Relaxed structures from a DFT study of an O vacancy near the interface of SiO2 on Si(001) (model 2)

They can include metastable forms and reference structures, such as a clean host or a free molecule. Learned potentials proposed many of the starting structures, and made any amorphous part.

A periodic cell (H6O83Si167, charge +2), relaxed in r2SCAN:
256
Lattice="12.1738 0 0 0 12.1738 0 0.0833 -0.0539 29.9199" pbc="T T T"
H 12.109 8.187 0.05
Si 9.066 6.968 0.235
Si 7.006 10.755 0.562
Si 4.104 5.261 0.674
O 7.843 7.944 0.682
Si 0.924 0.412 0.812
O 8.603 5.579 0.924
H 3.495 1.24 1.136
Si 10.058 3.022 1.112
O 3.865 6.814 1.053
Si 11.165 7.767 1.103
O 2.034 11.427 1.135
Si 4.879 1.769 1.236
Si 0.022 4.105 1.224
Si 10.896 11.652 1.255
O 2.982 9.11 1.881
Si 7.306 8.85 1.96
Si 6.13 0.069 2.224
Si 8.728 4.604 2.239
Si 1.129 2.339 2.295
Si 4.726 3.772 2.378
Si 3.538 7.662 2.412
Si 9.914 1.156 2.489
Si 12.057 6.077 2.467
Si 10.989 9.668 2.468
Si 2.506 10.573 2.45
Si 6.732 4.281 3.537
Si 5.58 8.006 3.514
Si 7.921 0.67 3.64
Si 9.029 9.199 3.627
Si 4.342 11.502 3.62
Si 2.949 3.01 3.685
Si 1.798 6.683 3.703
Si 10.271 5.47 3.821
Si 0.633 10.232 3.828
Si 11.644 1.817 3.876
Si 6.124 6.131 4.9
Si 3.673 1.17 4.98
Si 7.302 2.487 4.993
Si 9.636 7.359 5.045
Si 4.934 9.721 5.02
Si 8.487 11.003 5.021
Si 2.387 4.845 5.052
Si 0.049 12.114 5.131
Si 10.967 3.663 5.155
Si 1.221 8.436 5.165
Si 4.287 5.48 6.31
Si 1.893 0.566 6.421
Si 5.483 1.833 6.354
Si 9.107 3.043 6.424
Si 7.854 6.709 6.403
Si 11.501 7.891 6.428
Si 3.101 9.094 6.403
Si 6.702 10.365 6.408
Si 10.334 11.547 6.401
Si 0.613 4.274 6.483
Si 6.096 0.016 7.742
Si 4.878 3.662 7.72
Si 3.678 7.271 7.746
Si 9.739 1.203 7.756
Si 1.249 2.403 7.769
Si 8.496 4.881 7.766
Si 12.141 6.092 7.812
Si 7.278 8.534 7.768
Si 10.939 9.732 7.773
Si 2.484 10.919 7.772
Si 7.926 0.591 9.107
Si 11.584 1.783 9.113
Si 3.064 3.038 9.118
Si 6.684 4.256 9.128
Si 10.321 5.464 9.149
Si 1.83 6.71 9.118
Si 5.465 7.914 9.131
Si 9.113 9.121 9.116
Si 0.622 10.328 9.106
Si 4.292 11.568 9.121
Si 3.665 1.2 10.489
Si 7.299 2.398 10.461
Si 10.951 3.606 10.46
Si 2.439 4.873 10.461
Si 6.093 6.102 10.486
Si 9.732 7.32 10.482
Si 1.22 8.528 10.5
Si 4.869 9.749 10.489
Si 8.538 10.949 10.478
Si 12.196 12.131 10.493
Si 5.49 1.797 11.847
Si 9.131 2.965 11.812
Si 0.6 4.254 11.797
Si 4.261 5.488 11.829
Si 7.925 6.721 11.843
Si 6.709 10.364 11.821
Si 1.849 0.561 11.863
Si 11.544 7.935 11.858
Si 3.036 9.175 11.858
Si 10.377 11.495 11.86
Si 1.246 2.434 13.132
Si 8.525 4.828 13.098
Si 12.116 6.072 13.147
Si 9.741 1.131 13.19
Si 4.912 3.654 13.165
Si 3.655 7.337 13.163
Si 7.371 8.596 13.193
Si 6.047 12.127 13.226
Si 10.988 9.719 13.328
Si 2.406 10.93 13.327
Si 1.761 6.753 14.434
Si 7.895 0.506 14.549
Si 11.611 1.784 14.462
Si 3.086 3.028 14.476
Si 6.761 4.253 14.509
Si 10.287 5.412 14.505
Si 5.535 7.954 14.467
Si 9.146 9.134 14.701
Si 4.256 11.512 14.675
Si 0.597 10.337 14.791
Si 2.525 4.955 15.678
Si 7.454 2.418 15.81
Si 10.995 3.575 15.813
Si 6.367 6.199 15.769
Si 3.676 1.261 15.917
Si 9.398 7.098 15.904
Si 12.171 0.139 16.036
Si 4.824 9.593 16.015
Si 1.089 8.357 16.075
Si 8.51 10.977 16.107
O 7.853 6.656 16.451
Si 4.226 6.061 16.933
Si 0.637 4.448 16.995
Si 5.584 2.003 17.089
Si 9.37 2.562 17.202
Si 3.233 8.219 17.188
Si 10.108 0.22 17.255
Si 1.843 0.902 17.348
Si 11.427 7.227 17.281
Si 6.652 10.105 17.445
O 12.152 5.814 17.661
O 5.332 3.436 17.814
O 5.987 1.026 18.328
H 2.207 11.96 18.261
Si 1.571 2.987 18.534
Si 4.335 4.439 18.571
O 9.146 3.326 18.673
O 11.11 7.761 18.826
O 3.21 8.461 18.869
O 3.006 3.633 19.046
Si 6.013 11.74 18.972
O 9.824 10.003 19.207
O 8.438 7.777 19.348
Si 7.063 8.684 19.331
Si 10.441 11.513 19.382
Si 9.896 8.458 19.581
O 4.541 11.422 19.59
O 5.681 7.675 19.828
O 12.02 11.479 19.826
O 0.686 2.85 19.891
O 5.186 4.887 19.914
Si 3.999 8.246 20.224
O 7.055 11.745 20.216
Si 9.008 3.137 20.272
O 7.975 1.952 20.606
H 7.109 9.465 20.577
O 9.644 12.107 20.669
Si 5.351 6.199 20.778
O 2.302 11.775 20.841
O 10.444 2.742 20.9
Si 3.782 11.149 20.977
Si 8.14 0.412 21.056
O 8.425 4.446 21.057
O 3.896 6.878 21.109
Si 0.718 11.844 21.148
Si 12.01 2.585 21.215
O 10.24 8.402 21.208
O 3.811 9.51 21.166
O 0.249 1.104 21.746
O 11.687 6.272 21.841
O 6.452 5.963 21.9
Si 11.272 7.743 22.174
O 0.489 10.656 22.219
O 4.58 11.717 22.238
O 0.159 3.702 22.348
Si 7.457 4.723 22.339
H 7.93 0.227 22.493
O 6.628 3.401 22.759
Si 12.065 5.125 23.01
O 11.82 8.555 23.392
O 8.298 5.238 23.62
Si 12.072 10.209 23.635
O 4.949 1.583 23.743
O 1.178 5.751 23.702
Si 4.572 0.018 23.786
O 10.638 10.896 23.817
O 10.836 5.269 24.026
Si 6.105 2.638 24.108
O 3.088 11.893 24.369
Si 9.445 4.78 24.686
O 5.657 11.415 24.672
O 7.316 1.851 24.847
O 9.541 3.173 24.785
O 0.946 10.42 24.827
O 8.157 10.69 24.788
O 6.31 8.897 24.948
O 3.251 5.254 25.024
O 5.622 6.367 24.952
O 5.482 3.763 25.061
Si 9.661 11.143 25.101
Si 1.671 5.413 25.21
O 9.633 0.566 25.356
Si 6.686 10.407 25.384
Si 8.791 1.938 25.522
Si 4.758 5.117 25.516
Si 2.363 10.957 25.472
O 0.981 3.986 25.596
Si 6.049 7.618 25.89
O 3.294 9.698 25.861
O 9.24 5.497 26.108
O 1.249 6.647 26.166
O 10.288 10.14 26.197
O 2.922 2.474 26.523
O 7.394 7.27 26.712
O 0.445 1.569 26.8
Si 1.384 2.913 26.766
O 2.099 11.748 26.841
O 4.85 7.921 26.928
O 6.652 10.531 27.006
O 8.689 2.286 27.082
O 4.748 5.17 27.124
H 3.618 2.612 27.176
Si 8.283 6.059 27.306
Si 3.716 9.006 27.284
O 11.997 8.509 27.483
Si 1.071 7.438 27.586
Si 11.095 9.872 27.576
Si 0.87 0.236 27.659
O 7.311 4.84 27.759
O 11.96 11.224 27.807
O 2.408 8.301 27.911
O 5.453 2.923 28.079
O 1.157 3.699 28.137
Si 5.782 4.515 28.17
O 5.503 0.307 28.27
O 4.384 10.078 28.304
Si 5.81 10.877 28.388
O 9.248 0.169 28.496
O 9.155 6.631 28.538
Si 8.843 1.737 28.587
O 0.907 6.273 28.707
O 9.967 9.801 28.75
O 1.259 0.73 29.149
Si 5.846 1.683 29.069
Si 1.31 4.791 29.303
O 7.436 1.827 29.366
O 9.869 2.659 29.419
O 5.497 5.132 29.622
Si 9.363 11.108 29.591
O 2.884 4.741 29.74

A periodic cell (H6O83Si167, charge +2), relaxed in r2SCAN:
256
Lattice="12.1738 0 0 0 12.1738 0 0.0833 -0.0539 29.9199" pbc="T T T"
H 12.153 8.173 0.076
Si 9.083 6.91 0.168
Si 7.038 10.722 0.516
Si 4.148 5.22 0.638
O 7.874 7.892 0.656
Si 0.945 0.386 0.828
O 8.628 5.534 0.899
H 3.56 1.208 1.073
Si 10.087 2.973 1.066
O 3.897 6.766 1.061
Si 11.169 7.724 1.075
Si 4.948 1.732 1.181
Si 0.049 4.065 1.213
O 2.045 11.391 1.159
Si 10.914 11.617 1.257
Si 7.328 8.814 1.908
O 2.98 9.061 1.904
Si 6.156 0.018 2.197
Si 8.748 4.557 2.205
Si 1.144 2.306 2.308
Si 4.757 3.723 2.346
Si 3.553 7.613 2.407
Si 9.921 1.119 2.478
Si 12.059 6.037 2.453
Si 10.983 9.617 2.455
Si 2.513 10.529 2.459
Si 6.749 4.242 3.519
Si 5.601 7.971 3.512
Si 7.929 0.633 3.634
Si 9.022 9.157 3.626
Si 4.363 11.472 3.614
Si 2.977 2.978 3.667
Si 1.792 6.636 3.705
Si 10.276 5.426 3.813
Si 0.618 10.192 3.834
Si 11.645 1.791 3.874
Si 6.135 6.092 4.889
Si 3.681 1.134 4.976
Si 7.307 2.45 4.987
Si 2.402 4.8 5.048
Si 9.634 7.312 5.037
Si 4.935 9.681 5.011
Si 8.481 10.962 5.019
Si 0.034 12.073 5.133
Si 10.973 3.629 5.162
Si 1.22 8.391 5.162
Si 4.287 5.458 6.309
Si 1.888 0.549 6.413
Si 5.486 1.809 6.352
Si 9.103 3.013 6.426
Si 7.844 6.68 6.412
Si 11.483 7.862 6.437
Si 3.088 9.073 6.408
Si 6.693 10.341 6.415
Si 10.322 11.515 6.416
Si 0.615 4.251 6.487
Si 6.078 -0.013 7.75
Si 4.879 3.637 7.718
Si 3.67 7.243 7.748
Si 9.724 1.17 7.769
Si 1.247 2.376 7.776
Si 8.495 4.85 7.767
Si 12.141 6.065 7.821
Si 7.263 8.504 7.774
Si 10.922 9.695 7.792
Si 2.463 10.893 7.779
Si 7.903 0.569 9.12
Si 11.572 1.766 9.118
Si 3.061 3.028 9.119
Si 6.67 4.237 9.132
Si 1.814 6.707 9.13
Si 5.436 7.908 9.143
Si 9.081 9.107 9.142
Si 0.604 10.321 9.125
Si 4.269 11.564 9.13
Si 10.296 5.453 9.161
Si 3.651 1.192 10.503
Si 7.268 2.375 10.471
Si 10.93 3.585 10.463
Si 2.432 4.86 10.46
Si 6.085 6.087 10.479
Si 9.702 7.297 10.507
Si 1.205 8.518 10.522
Si 4.843 9.738 10.51
Si 8.501 10.929 10.508
Si 12.175 12.12 10.519
Si 9.089 2.955 11.818
Si 0.577 4.246 11.784
Si 4.248 5.485 11.825
Si 1.841 0.565 11.882
Si 5.465 1.784 11.886
Si 7.866 6.732 11.874
Si 11.514 7.945 11.862
Si 3.008 9.193 11.889
Si 6.663 10.369 11.862
Si 10.34 11.504 11.878
Si 1.225 2.438 13.14
Si 8.464 4.812 13.096
Si 12.094 6.06 13.122
Si 9.686 1.131 13.221
Si 4.885 3.659 13.178
Si 3.673 7.33 13.16
Si 7.311 8.599 13.252
Si 10.948 9.722 13.334
Si 6.01 12.12 13.294
Si 2.409 10.949 13.374
Si 1.755 6.752 14.37
Si 11.572 1.801 14.458
Si 3.047 3.051 14.503
Si 10.23 5.428 14.451
Si 7.851 0.521 14.628
Si 6.698 4.265 14.556
Si 5.462 7.99 14.561
Si 9.104 9.179 14.72
Si 0.565 10.367 14.772
Si 4.247 11.499 14.792
Si 2.533 5.006 15.684
Si 10.944 3.613 15.77
Si 6.32 6.211 15.832
Si 7.375 2.443 15.886
Si 9.365 7.109 15.856
Si 12.119 0.155 16.035
Si 3.638 1.3 15.962
Si 1.116 8.358 15.954
Si 4.818 9.575 16.215
Si 8.465 10.986 16.198
O 7.838 6.653 16.433
Si 0.577 4.516 16.933
Si 4.176 6.057 17.049
Si 11.436 7.304 17.091
Si 5.52 1.997 17.233
Si 9.334 2.622 17.214
Si 10.086 0.276 17.292
Si 1.769 0.933 17.346
Si 3.105 8.216 17.361
O 12.096 5.885 17.587
Si 6.754 9.951 17.615
O 5.28 3.353 18.098
H 2.154 11.992 18.247
O 5.911 0.837 18.283
O 11.259 8.168 18.434
Si 1.423 3.026 18.499
O 9.13 3.434 18.643
Si 4.229 4.421 18.716
O 2.708 8.411 18.95
O 2.847 3.625 19.04
Si 5.985 11.604 19.069
O 9.86 10.188 19.309
Si 7.31 8.426 19.485
Si 10.466 11.679 19.469
O 6.196 7.229 19.619
O 8.865 7.86 19.58
Si 10.287 8.668 19.607
O 0.374 2.967 19.726
O 4.506 11.275 19.655
O 12.042 11.701 19.892
O 4.824 4.998 20.095
Si 8.863 3.291 20.248
O 7.031 11.762 20.297
O 7.859 2.048 20.468
Si 2.675 8.282 20.594
O 9.622 0.163 20.684
Si 5.274 6.424 20.715
H 7.114 9.29 20.667
O 2.324 0.085 20.779
O 8.169 4.579 20.95
O 11.243 8.683 20.899
Si 8.085 0.554 21.042
O 10.268 2.992 20.99
O 3.91 7.27 21.032
Si 3.586 11.243 20.987
Si 0.751 -0.005 21.187
Si 11.858 2.816 21.179
O 3.038 9.74 21.198
Si 0.378 7.975 21.593
O 0.141 1.378 21.739
O 12.08 6.421 21.657
O 6.209 6.02 21.985
O 0.175 3.901 22.243
O 4.501 11.64 22.248
Si 7.277 4.825 22.303
O 0.69 11.095 22.358
H 7.9 0.463 22.491
O 6.559 3.425 22.716
Si 12.086 5.356 22.869
O 0.381 8.659 23.087
O 8.2 5.227 23.577
Si 0.135 10.197 23.558
O 5.025 1.534 23.717
Si 4.62 -0.02 23.773
O 10.767 5.403 23.792
O 1.162 5.793 23.766
O 10.755 10.615 23.781
Si 6.144 2.631 24.069
Si 9.459 4.819 24.521
O 3.182 11.93 24.478
O 5.751 11.368 24.603
O 9.632 3.204 24.657
O 7.403 1.884 24.783
O 8.251 10.619 24.767
O 5.596 6.333 24.932
O 6.356 8.851 24.93
O 0.995 10.493 24.905
O 3.238 5.151 25.042
Si 9.778 11.072 24.992
O 9.73 0.53 25.117
O 5.504 3.709 25.081
Si 1.658 5.362 25.22
Si 6.767 10.361 25.327
Si 8.923 1.925 25.361
Si 4.758 5.066 25.491
Si 2.42 10.973 25.523
O 0.954 3.942 25.616
Si 6.066 7.573 25.856
O 3.342 9.694 25.891
O 9.271 5.461 26.01
O 1.303 6.574 26.238
O 10.349 10.215 26.24
O 2.907 2.418 26.565
O 7.405 7.203 26.684
O 0.452 1.521 26.842
Si 1.373 2.878 26.771
O 4.893 7.891 26.925
O 2.179 11.73 26.93
O 8.886 2.2 26.959
O 6.7 10.508 26.963
O 4.774 5.152 27.109
H 3.628 2.653 27.158
Si 8.325 5.992 27.216
Si 3.761 8.971 27.285
O 12.046 8.482 27.507
Si 1.121 7.411 27.608
Si 11.16 9.858 27.576
Si 0.923 0.207 27.698
O 7.361 4.774 27.72
O 2.459 8.271 27.942
O 12.04 11.179 27.914
O 5.458 2.903 28.059
O 1.148 3.677 28.148
Si 5.823 4.492 28.125
O 5.533 0.271 28.244
O 4.447 10.027 28.324
Si 5.854 10.844 28.325
O 9.315 0.118 28.473
Si 8.931 1.695 28.476
O 9.179 6.56 28.486
O 0.945 6.271 28.772
O 10.023 9.749 28.762
Si 5.908 1.657 28.998
O 1.289 0.74 29.193
O 7.504 1.808 29.225
Si 1.342 4.769 29.294
O 9.924 2.603 29.38
O 5.541 5.101 29.595
Si 9.411 11.064 29.559
O 2.915 4.693 29.742

A periodic cell (H6O83Si167, charge +1, net moment 1 μB), relaxed in r2SCAN:
256
Lattice="12.1738 0 0 0 12.1738 0 0.0833 -0.0539 29.9199" pbc="T T T"
H 12.167 8.184 0.076
Si 9.095 6.936 0.167
Si 7.051 10.738 0.526
Si 4.15 5.223 0.638
O 7.879 7.906 0.66
Si 0.942 0.391 0.844
O 8.649 5.547 0.877
O 3.904 6.774 1.05
H 3.558 1.221 1.067
Si 10.082 2.982 1.064
Si 11.184 7.736 1.078
Si 4.945 1.745 1.179
Si 0.048 4.067 1.211
O 2.052 11.4 1.151
Si 10.918 11.62 1.274
Si 7.334 8.825 1.919
O 2.99 9.071 1.889
Si 6.155 0.035 2.2
Si 8.752 4.575 2.194
Si 1.144 2.314 2.314
Si 4.755 3.733 2.349
Si 12.067 6.043 2.45
Si 3.559 7.621 2.4
Si 9.923 1.133 2.477
Si 10.997 9.623 2.467
Si 2.522 10.536 2.455
Si 6.753 4.257 3.512
Si 5.602 7.983 3.505
Si 7.932 0.645 3.632
Si 9.032 9.166 3.625
Si 4.364 11.479 3.611
Si 2.978 2.986 3.672
Si 1.803 6.648 3.697
Si 10.279 5.438 3.805
Si 0.635 10.2 3.833
Si 11.645 1.797 3.878
Si 6.137 6.104 4.886
Si 3.683 1.143 4.975
Si 7.312 2.465 4.982
Si 2.402 4.814 5.048
Si 9.64 7.323 5.038
Si 4.94 9.693 5.011
Si 8.489 10.975 5.016
Si 0.043 12.084 5.132
Si 10.972 3.641 5.158
Si 1.228 8.401 5.163
Si 5.491 1.818 6.348
Si 4.294 5.466 6.307
Si 1.894 0.553 6.416
Si 9.108 3.021 6.426
Si 7.852 6.686 6.407
Si 11.495 7.868 6.434
Si 3.099 9.079 6.406
Si 6.701 10.347 6.409
Si 10.33 11.522 6.411
Si 0.618 4.258 6.484
Si 6.087 -0.003 7.742
Si 4.881 3.645 7.717
Si 3.677 7.253 7.748
Si 9.731 1.177 7.766
Si 1.248 2.384 7.774
Si 8.497 4.857 7.768
Si 12.142 6.073 7.821
Si 7.272 8.513 7.769
Si 10.929 9.705 7.787
Si 2.473 10.902 7.777
Si 7.911 0.572 9.117
Si 11.577 1.768 9.12
Si 3.064 3.031 9.119
Si 6.678 4.239 9.132
Si 1.824 6.708 9.127
Si 5.451 7.91 9.14
Si 9.093 9.108 9.136
Si 0.612 10.324 9.121
Si 4.281 11.567 9.125
Si 10.304 5.454 9.161
Si 3.657 1.195 10.5
Si 7.274 2.376 10.472
Si 10.932 3.587 10.465
Si 2.436 4.865 10.461
Si 6.09 6.091 10.48
Si 9.707 7.303 10.505
Si 1.213 8.524 10.517
Si 4.855 9.748 10.502
Si 8.509 10.933 10.502
Si 12.182 12.123 10.518
Si 9.097 2.953 11.82
Si 0.584 4.244 11.786
Si 4.259 5.483 11.825
Si 1.849 0.562 11.883
Si 5.471 1.782 11.884
Si 7.879 6.729 11.873
Si 11.524 7.94 11.86
Si 3.024 9.19 11.88
Si 6.676 10.367 11.86
Si 10.346 11.502 11.879
Si 1.23 2.437 13.14
Si 8.47 4.811 13.099
Si 12.101 6.061 13.124
Si 9.691 1.13 13.224
Si 4.889 3.656 13.181
Si 3.678 7.335 13.153
Si 7.317 8.6 13.249
Si 10.956 9.72 13.332
Si 6.016 12.118 13.293
Si 2.419 10.945 13.369
Si 1.772 6.744 14.367
Si 11.58 1.795 14.458
Si 3.056 3.046 14.502
Si 10.241 5.422 14.454
Si 7.854 0.517 14.629
Si 6.71 4.259 14.556
Si 5.474 7.979 14.557
Si 9.112 9.171 14.718
Si 0.575 10.357 14.77
Si 4.253 11.492 14.792
Si 2.529 4.998 15.684
Si 10.95 3.606 15.774
Si 6.323 6.204 15.833
Si 7.376 2.438 15.893
Si 9.37 7.104 15.857
Si 12.128 0.148 16.032
Si 3.644 1.296 15.963
Si 1.123 8.348 15.953
Si 4.824 9.564 16.211
Si 8.473 10.981 16.194
O 7.843 6.647 16.439
Si 0.585 4.508 16.935
Si 4.183 6.045 17.048
Si 11.443 7.295 17.094
Si 5.522 1.994 17.234
Si 9.341 2.617 17.211
Si 10.092 0.273 17.285
Si 1.775 0.927 17.347
Si 3.111 8.204 17.358
O 12.099 5.876 17.595
Si 6.759 9.948 17.611
O 5.277 3.342 18.113
H 2.154 11.982 18.247
O 5.91 0.833 18.289
O 11.271 8.151 18.449
Si 1.425 3.021 18.496
O 9.142 3.426 18.649
Si 4.227 4.418 18.719
O 2.714 8.404 18.952
O 2.844 3.625 19.054
Si 5.99 11.598 19.066
O 9.874 10.186 19.303
Si 7.313 8.428 19.482
Si 10.474 11.68 19.459
O 6.201 7.228 19.621
O 8.87 7.864 19.591
Si 10.294 8.666 19.608
O 0.377 2.955 19.729
O 4.513 11.268 19.661
O 12.048 11.703 19.899
O 4.825 4.995 20.101
Si 8.873 3.287 20.25
O 7.033 11.76 20.3
O 7.867 2.046 20.476
Si 2.679 8.277 20.592
O 9.628 0.157 20.68
Si 5.279 6.421 20.713
H 7.112 9.287 20.667
O 2.33 0.084 20.792
O 11.245 8.691 20.909
Si 8.093 0.549 21.04
O 10.273 2.992 21.003
O 8.179 4.577 20.951
O 3.916 7.271 21.039
Si 3.588 11.235 20.985
Si 0.754 -0.001 21.191
Si 11.865 2.816 21.18
O 3.032 9.737 21.201
Si 0.38 7.981 21.599
O 12.074 6.43 21.666
O 0.148 1.381 21.752
O 6.218 6.021 21.984
O 0.187 3.906 22.241
Si 7.282 4.823 22.3
O 4.501 11.622 22.254
O 0.688 11.105 22.37
H 7.911 0.453 22.49
O 6.56 3.423 22.705
Si 12.09 5.357 22.871
O 0.384 8.668 23.096
O 8.2 5.218 23.582
Si 0.13 10.205 23.565
O 5.027 1.534 23.708
Si 4.63 -0.022 23.769
O 10.768 5.394 23.793
O 1.166 5.8 23.766
O 10.75 10.618 23.794
Si 6.144 2.635 24.061
Si 9.459 4.823 24.533
O 3.194 11.948 24.494
O 5.755 11.374 24.612
O 9.63 3.208 24.692
O 7.401 1.885 24.773
O 8.244 10.603 24.783
O 5.551 6.334 24.933
O 6.324 8.853 24.933
O 0.989 10.518 24.915
Si 9.768 11.069 25.005
O 9.716 0.527 25.127
O 5.503 3.712 25.067
O 3.214 5.116 25.082
Si 1.641 5.374 25.229
Si 6.757 10.354 25.341
Si 8.91 1.924 25.376
Si 4.743 5.049 25.512
Si 2.409 11.001 25.532
O 0.88 3.984 25.63
Si 6.036 7.568 25.856
O 3.313 9.729 25.94
O 9.277 5.492 26.008
O 1.309 6.603 26.23
O 10.343 10.214 26.251
O 2.841 2.48 26.44
H 3.145 1.584 26.606
Si 1.303 2.88 26.744
O 7.386 7.21 26.671
O 0.372 1.528 26.871
O 4.866 7.898 26.926
O 2.179 11.848 26.902
O 8.848 2.183 26.974
O 6.684 10.503 26.974
O 4.808 5.155 27.122
Si 8.33 6.022 27.219
Si 3.746 8.977 27.317
O 12.027 8.461 27.503
Si 1.112 7.407 27.618
Si 11.152 9.838 27.584
Si 0.883 0.219 27.713
O 7.39 4.802 27.741
O 12.077 11.134 27.902
O 5.576 2.896 28.049
O 2.44 8.28 27.966
O 1.161 3.663 28.138
Si 5.853 4.485 28.135
O 5.504 0.269 28.243
Si 5.852 10.846 28.348
O 4.442 10.024 28.353
O 9.384 0.11 28.462
Si 8.94 1.672 28.489
O 9.186 6.613 28.475
O 0.936 6.251 28.759
O 10.029 9.744 28.775
Si 5.924 1.647 29.003
O 1.265 0.744 29.199
O 7.525 1.698 29.267
Si 1.345 4.752 29.291
O 9.912 2.617 29.375
O 5.547 5.092 29.602
Si 9.426 11.069 29.572
O 2.915 4.7 29.741
